Relaxed structures from a DFT study of the reaction Zn (adatom) + Al (top layer) → Zn (top layer) + Al (adatom) (incorporation of an adatom) on clean AlN(11-20)

They can include metastable forms and reference structures, such as a clean host or a free molecule. Learned potentials proposed many of the starting structures, and made any amorphous part.

A slab (Al40H16N40Zn), relaxed in r2SCAN+rVV10 with the first 32 atoms held:
97
Lattice="10.7519 0 0 0 9.9456 0 0 0 22.5" pbc="T T F"
H 3.729 1.994 6
H 9.105 1.994 6
H 1.647 4.48 6
H 7.022 4.48 6
H 3.729 6.966 6
H 9.105 6.966 6
H 1.647 9.453 6
H 7.022 9.453 6
H 1.376 2.213 6.469
H 6.752 2.213 6.469
H 4 4.699 6.469
H 9.376 4.699 6.469
H 1.376 7.186 6.469
H 6.752 7.186 6.469
H 4 9.672 6.469
H 9.376 9.672 6.469
Al 0.896 0 7.3
Al 6.272 0 7.3
N 0.896 1.898 7.3
N 6.272 1.898 7.3
Al 4.48 2.486 7.3
Al 9.856 2.486 7.3
N 4.48 4.385 7.3
N 9.856 4.385 7.3
Al 0.896 4.973 7.3
Al 6.272 4.973 7.3
N 0.896 6.871 7.3
N 6.272 6.871 7.3
Al 4.48 7.459 7.3
Al 9.856 7.459 7.3
N 4.48 9.357 7.3
N 9.856 9.357 7.3
Al 3.564 0.019 8.847
Al 8.935 0.022 8.845
Al 1.819 2.507 8.843
Al 7.19 2.508 8.847
Al 3.564 4.999 8.847
Al 8.932 4.994 8.844
Al 1.82 7.48 8.847
N 3.599 1.91 8.861
N 8.975 1.91 8.863
N 1.778 4.398 8.861
N 7.152 4.397 8.864
N 3.602 6.887 8.873
N 8.974 6.883 8.865
Al 7.188 7.481 8.85
N 1.778 9.368 8.865
N 7.155 9.37 8.863
Al 0.888 0.017 10.394
Al 6.264 0.013 10.399
N 0.911 1.916 10.393
N 6.288 1.915 10.394
Al 4.491 2.502 10.395
Al 9.867 2.501 10.393
N 4.464 4.403 10.391
N 9.838 4.402 10.396
Al 0.881 4.985 10.385
Al 6.258 4.992 10.398
N 0.901 6.886 10.405
N 6.291 6.889 10.399
Al 4.496 7.476 10.426
Al 9.857 7.478 10.397
N 4.469 9.375 10.387
N 9.846 9.375 10.395
Al 8.951 0.003 11.993
N 3.585 1.897 11.954
N 8.963 1.899 11.958
Al 1.815 2.493 11.986
Al 7.179 2.497 11.995
N 1.79 4.392 11.951
N 7.156 4.393 11.965
Al 3.581 4.988 11.996
Al 8.927 4.979 11.991
N 3.59 6.882 11.982
N 8.963 6.875 11.972
Al 1.825 7.464 11.964
Al 7.153 7.465 12.018
N 1.792 9.355 11.969
N 7.181 9.36 11.959
Al 3.592 9.943 11.995
Al 0.749 0.132 13.314
Al 6.13 0.11 13.318
Al 4.645 2.572 13.321
Al 9.997 2.592 13.319
Al 0.721 5.028 13.295
Al 6.101 5.091 13.335
Al 9.992 7.565 13.33
N 0.892 1.899 13.481
N 6.294 1.88 13.488
N 4.477 4.338 13.473
N 9.834 4.362 13.487
N 0.901 6.821 13.534
N 6.256 6.856 13.502
Al 4.563 7.552 13.534
N 9.88 9.331 13.488
N 4.504 9.365 13.466
Zn 2.497 7.03 14.88

A slab (Al40H16N40Zn), relaxed in r2SCAN+rVV10 with the first 32 atoms held:
97
Lattice="10.7519 0 0 0 9.9456 0 0 0 22.5" pbc="T T F"
H 3.729 1.994 6
H 9.105 1.994 6
H 1.647 4.48 6
H 7.022 4.48 6
H 3.729 6.966 6
H 9.105 6.966 6
H 1.647 9.453 6
H 7.022 9.453 6
H 1.376 2.213 6.469
H 6.752 2.213 6.469
H 4 4.699 6.469
H 9.376 4.699 6.469
H 1.376 7.186 6.469
H 6.752 7.186 6.469
H 4 9.672 6.469
H 9.376 9.672 6.469
Al 0.896 0 7.3
Al 6.272 0 7.3
N 0.896 1.898 7.3
N 6.272 1.898 7.3
Al 4.48 2.486 7.3
Al 9.856 2.486 7.3
N 4.48 4.385 7.3
N 9.856 4.385 7.3
Al 0.896 4.973 7.3
Al 6.272 4.973 7.3
N 0.896 6.871 7.3
N 6.272 6.871 7.3
Al 4.48 7.459 7.3
Al 9.856 7.459 7.3
N 4.48 9.357 7.3
N 9.856 9.357 7.3
Al 3.56 0.021 8.846
Al 8.936 0.019 8.847
Al 1.816 2.507 8.845
Al 7.192 2.508 8.846
Al 3.56 4.996 8.845
Al 8.936 4.999 8.848
Al 1.813 7.482 8.846
Al 7.193 7.481 8.848
N 3.599 1.91 8.863
N 8.974 1.91 8.863
N 1.777 4.395 8.862
N 7.154 4.397 8.867
N 3.596 6.883 8.862
N 8.978 6.885 8.872
N 1.778 9.37 8.863
N 7.153 9.37 8.864
Al 0.882 0.014 10.394
Al 6.262 0.014 10.398
N 0.909 1.914 10.391
N 6.287 1.916 10.396
Al 4.492 2.503 10.394
Al 9.866 2.497 10.393
N 4.464 4.403 10.395
N 9.841 4.4 10.406
Al 0.884 4.994 10.387
Al 6.259 4.991 10.398
N 0.906 6.888 10.389
N 6.284 6.889 10.394
Al 4.487 7.474 10.396
Al 9.863 7.478 10.424
N 4.467 9.374 10.393
N 9.839 9.377 10.396
Al 3.57 0.006 11.99
N 3.588 1.901 11.956
N 8.96 1.903 11.96
Al 1.81 2.484 11.988
Al 7.178 2.489 11.999
N 1.782 4.379 11.951
N 7.165 4.388 11.975
Al 3.563 4.981 11.992
Al 8.939 4.99 11.981
N 3.567 6.877 11.957
N 8.964 6.88 11.988
Al 1.781 7.472 11.994
Al 7.18 7.463 12
N 1.79 9.365 11.957
N 7.165 9.362 11.966
Al 8.952 9.941 12.002
Al 0.745 0.102 13.322
Al 6.114 0.104 13.329
Al 4.632 2.588 13.323
Al 10.018 2.55 13.321
Al 0.76 5.086 13.305
Al 6.091 5.084 13.323
Al 4.611 7.574 13.317
N 0.912 1.877 13.486
N 6.271 1.876 13.491
N 9.852 4.339 13.525
N 4.462 4.355 13.484
N 0.877 6.848 13.473
N 6.239 6.85 13.468
Al 9.939 7.56 13.494
N 4.472 9.343 13.486
N 9.86 9.361 13.492
Zn 9.051 5.714 15.038

A slab (Al40H16N40Zn), relaxed in r2SCAN+rVV10 with the first 32 atoms held:
97
Lattice="10.7519 0 0 0 9.9456 0 0 0 22.5" pbc="T T F"
H 3.729 1.994 6
H 9.105 1.994 6
H 1.647 4.48 6
H 7.022 4.48 6
H 3.729 6.966 6
H 9.105 6.966 6
H 1.647 9.453 6
H 7.022 9.453 6
H 1.376 2.213 6.469
H 6.752 2.213 6.469
H 4 4.699 6.469
H 9.376 4.699 6.469
H 1.376 7.186 6.469
H 6.752 7.186 6.469
H 4 9.672 6.469
H 9.376 9.672 6.469
Al 0.896 0 7.3
Al 6.272 0 7.3
N 0.896 1.898 7.3
N 6.272 1.898 7.3
Al 4.48 2.486 7.3
Al 9.856 2.486 7.3
N 4.48 4.385 7.3
N 9.856 4.385 7.3
Al 0.896 4.973 7.3
Al 6.272 4.973 7.3
N 0.896 6.871 7.3
N 6.272 6.871 7.3
Al 4.48 7.459 7.3
Al 9.856 7.459 7.3
N 4.48 9.357 7.3
N 9.856 9.357 7.3
Al 3.56 0.025 8.845
Al 8.937 0.022 8.847
Al 1.816 2.509 8.846
Al 7.192 2.514 8.844
Al 8.937 4.994 8.848
Al 1.817 7.481 8.846
Al 7.194 7.477 8.847
N 3.598 1.912 8.864
N 8.973 1.911 8.864
N 1.782 4.398 8.857
N 7.151 4.403 8.855
Al 3.565 4.99 8.853
N 3.602 6.881 8.867
N 8.978 6.885 8.876
N 1.779 9.369 8.863
N 7.154 9.364 8.863
Al 0.887 0.016 10.395
Al 6.259 0.024 10.384
N 0.91 1.913 10.392
N 6.284 1.912 10.385
Al 4.491 2.502 10.399
Al 9.867 2.506 10.395
N 4.466 4.401 10.409
N 9.855 4.406 10.385
Al 0.89 4.99 10.388
Al 6.267 4.976 10.405
N 0.921 6.891 10.399
N 6.282 6.887 10.415
Al 4.488 7.476 10.397
Al 9.879 7.478 10.411
N 4.466 9.373 10.396
N 9.843 9.374 10.396
N 1.778 4.392 11.944
N 7.216 4.375 11.889
Al 7.202 7.48 11.945
Al 3.567 0.01 11.992
Al 8.955 0.009 11.996
N 3.584 1.898 11.959
N 8.965 1.898 11.964
Al 1.807 2.499 11.99
Al 7.184 2.511 11.983
Al 3.562 4.967 12.021
Al 8.958 4.971 11.987
N 3.613 6.871 11.976
N 8.967 6.881 11.992
Al 1.811 7.462 12.005
N 1.794 9.357 11.963
N 7.163 9.366 11.96
Al 0.747 0.117 13.317
Al 6.095 0.145 13.292
Al 4.597 2.628 13.343
Al 10.016 2.598 13.32
Al 0.76 5.078 13.329
Al 4.612 7.564 13.344
Zn 6.096 4.949 13.368
Al 10.018 7.557 13.415
N 0.901 1.883 13.482
N 6.244 1.905 13.463
N 9.868 4.368 13.487
N 0.919 6.848 13.498
N 4.482 9.329 13.488
N 9.868 9.344 13.479
N 4.309 4.368 13.584
N 6.334 6.965 13.615
Al 7.663 6.963 14.834

A slab (Al40H16N40Zn), relaxed in r2SCAN+rVV10 with the first 32 atoms held:
97
Lattice="10.7519 0 0 0 9.9456 0 0 0 22.5" pbc="T T F"
H 3.729 1.994 6
H 9.105 1.994 6
H 1.647 4.48 6
H 7.022 4.48 6
H 3.729 6.966 6
H 9.105 6.966 6
H 1.647 9.453 6
H 7.022 9.453 6
H 1.376 2.213 6.469
H 6.752 2.213 6.469
H 4 4.699 6.469
H 9.376 4.699 6.469
H 1.376 7.186 6.469
H 6.752 7.186 6.469
H 4 9.672 6.469
H 9.376 9.672 6.469
Al 0.896 0 7.3
Al 6.272 0 7.3
N 0.896 1.898 7.3
N 6.272 1.898 7.3
Al 4.48 2.486 7.3
Al 9.856 2.486 7.3
N 4.48 4.385 7.3
N 9.856 4.385 7.3
Al 0.896 4.973 7.3
Al 6.272 4.973 7.3
N 0.896 6.871 7.3
N 6.272 6.871 7.3
Al 4.48 7.459 7.3
Al 9.856 7.459 7.3
N 4.48 9.357 7.3
N 9.856 9.357 7.3
Al 3.56 0.02 8.842
Al 8.934 0.02 8.845
Al 1.814 2.512 8.844
Al 7.193 2.512 8.845
Al 8.933 4.994 8.849
Al 1.815 7.481 8.847
N 3.597 1.912 8.858
N 8.975 1.91 8.863
N 1.78 4.401 8.871
N 7.147 4.399 8.86
Al 3.563 4.995 8.851
N 3.601 6.882 8.872
N 8.974 6.882 8.864
Al 7.19 7.477 8.853
N 1.779 9.37 8.861
N 7.153 9.365 8.859
Al 0.88 0.016 10.389
Al 6.264 0.014 10.39
N 0.911 1.918 10.391
N 6.287 1.907 10.387
Al 4.503 2.501 10.375
Al 9.866 2.509 10.394
N 4.47 4.402 10.422
N 9.843 4.406 10.395
Al 0.874 4.997 10.403
Al 6.279 4.989 10.419
N 0.911 6.893 10.396
N 6.286 6.889 10.407
Al 4.498 7.473 10.405
Al 9.859 7.471 10.402
N 4.463 9.372 10.392
N 9.842 9.371 10.39
N 3.586 1.921 11.93
N 7.18 4.354 11.92
N 7.173 9.37 11.944
Al 3.561 0.025 11.97
Al 8.95 0.008 11.988
N 8.982 1.896 11.96
Al 1.798 2.502 11.984
Al 7.202 2.495 11.988
N 1.781 4.403 11.976
Al 3.557 4.983 11.97
Al 8.93 4.972 12.007
N 3.592 6.869 11.996
N 8.953 6.875 11.97
Al 1.797 7.469 11.997
Al 7.171 7.47 12.024
N 1.789 9.367 11.952
Al 0.743 0.109 13.318
Al 6.136 0.082 13.324
Al 4.664 2.511 13.288
Al 10.019 2.596 13.326
Al 4.64 7.646 13.325
Al 9.992 7.579 13.328
Al 0.731 5.086 13.394
Zn 6.182 5.125 13.424
N 0.915 1.881 13.487
N 6.299 1.859 13.479
N 9.848 4.359 13.493
N 0.88 6.872 13.48
N 9.855 9.35 13.486
N 4.449 9.413 13.482
N 4.315 4.283 13.636
N 6.275 7.008 13.568
Al 3.076 4.54 14.922

A slab (Al40H16N40Zn), relaxed in r2SCAN+rVV10 with the first 32 atoms held:
97
Lattice="10.7519 0 0 0 9.9456 0 0 0 22.5" pbc="T T F"
H 3.729 1.994 6
H 9.105 1.994 6
H 1.647 4.48 6
H 7.022 4.48 6
H 3.729 6.966 6
H 9.105 6.966 6
H 1.647 9.453 6
H 7.022 9.453 6
H 1.376 2.213 6.469
H 6.752 2.213 6.469
H 4 4.699 6.469
H 9.376 4.699 6.469
H 1.376 7.186 6.469
H 6.752 7.186 6.469
H 4 9.672 6.469
H 9.376 9.672 6.469
Al 0.896 0 7.3
Al 6.272 0 7.3
N 0.896 1.898 7.3
N 6.272 1.898 7.3
Al 4.48 2.486 7.3
Al 9.856 2.486 7.3
N 4.48 4.385 7.3
N 9.856 4.385 7.3
Al 0.896 4.973 7.3
Al 6.272 4.973 7.3
N 0.896 6.871 7.3
N 6.272 6.871 7.3
Al 4.48 7.459 7.3
Al 9.856 7.459 7.3
N 4.48 9.357 7.3
N 9.856 9.357 7.3
Al 3.559 0.019 8.844
Al 8.935 0.022 8.844
Al 1.818 2.511 8.845
Al 7.194 2.517 8.84
Al 1.818 7.479 8.846
Al 7.191 7.474 8.849
N 3.6 1.909 8.863
N 8.976 1.913 8.875
N 1.784 4.398 8.861
N 7.149 4.4 8.866
Al 3.567 4.996 8.855
Al 8.937 4.993 8.85
N 3.602 6.884 8.868
N 8.975 6.883 8.863
N 1.778 9.369 8.86
N 7.154 9.366 8.854
Al 0.885 0.018 10.389
Al 6.252 0.01 10.371
N 0.92 1.917 10.399
N 6.274 1.907 10.394
Al 4.485 2.519 10.389
Al 9.883 2.515 10.406
N 4.469 4.408 10.408
N 9.857 4.406 10.391
Al 0.897 4.989 10.397
Al 6.271 4.987 10.429
N 0.915 6.889 10.393
N 6.29 6.888 10.403
Al 4.493 7.462 10.409
Al 9.869 7.47 10.396
N 4.462 9.366 10.394
N 9.846 9.374 10.387
Al 7.207 2.51 11.911
N 7.197 4.358 11.938
N 7.18 9.389 11.91
Al 3.548 0.013 11.973
Al 8.961 0.005 11.979
N 3.607 1.897 11.953
N 8.972 1.902 11.984
Al 1.813 2.501 12.004
N 1.803 4.393 11.961
Al 3.597 4.966 12.043
Al 8.946 4.976 11.998
N 3.59 6.871 11.983
N 8.961 6.878 11.96
Al 1.805 7.463 11.993
Al 7.183 7.478 11.995
N 1.777 9.36 11.952
Al 0.738 0.105 13.323
Al 4.61 2.582 13.338
Al 0.765 5.094 13.324
Al 4.594 7.607 13.349
Al 10.003 7.564 13.328
Al 6.115 9.86 13.315
Al 10.025 2.596 13.39
Zn 6.13 5.206 13.444
N 0.914 1.869 13.49
N 9.885 4.378 13.475
N 0.898 6.867 13.49
N 9.845 9.339 13.487
N 4.405 9.391 13.498
N 6.309 1.787 13.565
N 4.423 4.315 13.561
N 6.298 7.124 13.56
Al 7.54 2.256 14.837

A slab (Al40H16N40Zn), relaxed in r2SCAN+rVV10 with the first 32 atoms held:
97
Lattice="10.7519 0 0 0 9.9456 0 0 0 22.5" pbc="T T F"
H 3.729 1.994 6
H 9.105 1.994 6
H 1.647 4.48 6
H 7.022 4.48 6
H 3.729 6.966 6
H 9.105 6.966 6
H 1.647 9.453 6
H 7.022 9.453 6
H 1.376 2.213 6.469
H 6.752 2.213 6.469
H 4 4.699 6.469
H 9.376 4.699 6.469
H 1.376 7.186 6.469
H 6.752 7.186 6.469
H 4 9.672 6.469
H 9.376 9.672 6.469
Al 0.896 0 7.3
Al 6.272 0 7.3
N 0.896 1.898 7.3
N 6.272 1.898 7.3
Al 4.48 2.486 7.3
Al 9.856 2.486 7.3
N 4.48 4.385 7.3
N 9.856 4.385 7.3
Al 0.896 4.973 7.3
Al 6.272 4.973 7.3
N 0.896 6.871 7.3
N 6.272 6.871 7.3
Al 4.48 7.459 7.3
Al 9.856 7.459 7.3
N 4.48 9.357 7.3
N 9.856 9.357 7.3
Al 3.558 0.023 8.841
Al 8.932 0.022 8.845
Al 1.814 2.511 8.847
Al 7.19 2.517 8.848
Al 3.565 4.993 8.85
Al 8.933 4.991 8.85
Al 1.816 7.482 8.844
N 3.598 1.908 8.868
N 8.973 1.91 8.866
N 1.782 4.399 8.859
N 7.149 4.401 8.86
N 3.6 6.886 8.862
N 8.975 6.882 8.862
Al 7.192 7.472 8.85
N 1.777 9.372 8.872
N 7.15 9.364 8.859
Al 0.868 0.024 10.399
Al 6.269 0.03 10.382
N 0.909 1.917 10.396
N 6.281 1.915 10.39
Al 4.496 2.515 10.395
Al 9.86 2.508 10.402
N 4.466 4.406 10.401
N 9.851 4.403 10.389
Al 0.885 4.989 10.389
Al 6.276 4.973 10.429
N 0.911 6.893 10.39
N 6.291 6.881 10.405
Al 4.505 7.46 10.386
Al 9.864 7.471 10.396
N 4.472 9.368 10.409
N 9.835 9.373 10.395
Al 3.537 0.037 11.917
N 1.788 4.399 11.947
N 7.199 4.354 11.927
N 3.582 6.884 11.945
N 7.157 9.366 11.93
Al 8.944 0.007 11.996
N 3.591 1.906 11.973
N 8.961 1.895 11.975
Al 1.803 2.508 11.995
Al 7.174 2.49 12.013
Al 3.578 4.973 12.012
Al 8.937 4.969 12
N 8.971 6.871 11.96
Al 1.794 7.462 11.983
Al 7.194 7.468 12
N 1.782 9.366 11.977
Al 6.146 0.015 13.337
Al 10.008 2.611 13.324
Al 4.654 2.674 13.325
Al 0.76 5.084 13.325
Al 4.642 7.462 13.307
Al 10.004 7.558 13.332
Al 0.718 0.105 13.381
Zn 6.168 5.15 13.442
N 6.215 1.789 13.472
N 0.888 1.884 13.474
N 9.874 4.378 13.489
N 0.908 6.862 13.49
N 9.832 9.326 13.491
N 4.378 4.406 13.555
N 6.336 7.091 13.574
N 4.379 9.312 13.576
Al 3.112 9.588 14.866

A slab (Al40H16N40Zn), relaxed in r2SCAN+rVV10 with the first 32 atoms held:
97
Lattice="10.7519 0 0 0 9.9456 0 0 0 22.5" pbc="T T F"
H 3.729 1.994 6
H 9.105 1.994 6
H 1.647 4.48 6
H 7.022 4.48 6
H 3.729 6.966 6
H 9.105 6.966 6
H 1.647 9.453 6
H 7.022 9.453 6
H 1.376 2.213 6.469
H 6.752 2.213 6.469
H 4 4.699 6.469
H 9.376 4.699 6.469
H 1.376 7.186 6.469
H 6.752 7.186 6.469
H 4 9.672 6.469
H 9.376 9.672 6.469
Al 0.896 0 7.3
Al 6.272 0 7.3
N 0.896 1.898 7.3
N 6.272 1.898 7.3
Al 4.48 2.486 7.3
Al 9.856 2.486 7.3
N 4.48 4.385 7.3
N 9.856 4.385 7.3
Al 0.896 4.973 7.3
Al 6.272 4.973 7.3
N 0.896 6.871 7.3
N 6.272 6.871 7.3
Al 4.48 7.459 7.3
Al 9.856 7.459 7.3
N 4.48 9.357 7.3
N 9.856 9.357 7.3
Al 3.565 0.021 8.848
Al 8.928 0.021 8.839
Al 1.823 2.508 8.842
Al 7.183 2.516 8.848
Al 8.925 4.994 8.837
Al 1.823 7.482 8.845
N 3.6 1.911 8.863
N 8.97 1.912 8.857
N 1.781 4.397 8.861
N 7.145 4.404 8.872
Al 3.569 4.995 8.856
N 3.602 6.883 8.87
N 8.974 6.881 8.866
Al 7.183 7.475 8.856
N 1.779 9.369 8.861
N 7.152 9.365 8.86
Al 0.888 0.013 10.39
Al 6.256 0.017 10.391
N 0.915 1.914 10.394
N 6.28 1.913 10.383
Al 4.49 2.507 10.402
Al 9.874 2.498 10.372
N 4.452 4.405 10.416
N 9.861 4.4 10.39
Al 0.897 5 10.384
Al 6.252 4.985 10.442
N 0.914 6.895 10.399
N 6.286 6.886 10.409
Al 4.49 7.467 10.417
Al 9.871 7.482 10.387
N 4.463 9.368 10.394
N 9.844 9.377 10.386
N 8.962 1.907 11.934
N 7.198 4.364 11.939
Al 8.906 4.994 11.897
N 7.173 9.375 11.939
Al 3.574 0.014 11.991
Al 8.937 0.013 11.97
N 3.594 1.902 11.957
Al 1.832 2.497 11.984
Al 7.16 2.497 11.989
N 1.752 4.389 11.962
N 3.585 6.873 11.993
N 8.967 6.874 11.965
Al 1.811 7.46 12.006
Al 7.163 7.475 12.017
N 1.786 9.358 11.962
Al 3.579 4.97 12.05
Al 0.763 0.124 13.316
Al 6.113 0.07 13.334
Al 10.016 2.513 13.276
Al 0.762 5.071 13.335
Al 10.001 7.618 13.302
Al 4.642 2.604 13.355
Al 4.64 7.594 13.357
N 6.28 1.849 13.478
N 0.911 1.9 13.486
Zn 6.084 5.124 13.545
N 0.85 6.834 13.492
N 4.441 9.367 13.495
N 9.866 9.382 13.473
N 4.332 4.332 13.579
N 9.795 4.339 13.566
N 6.317 7.035 13.568
Al 8.417 4.606 14.811
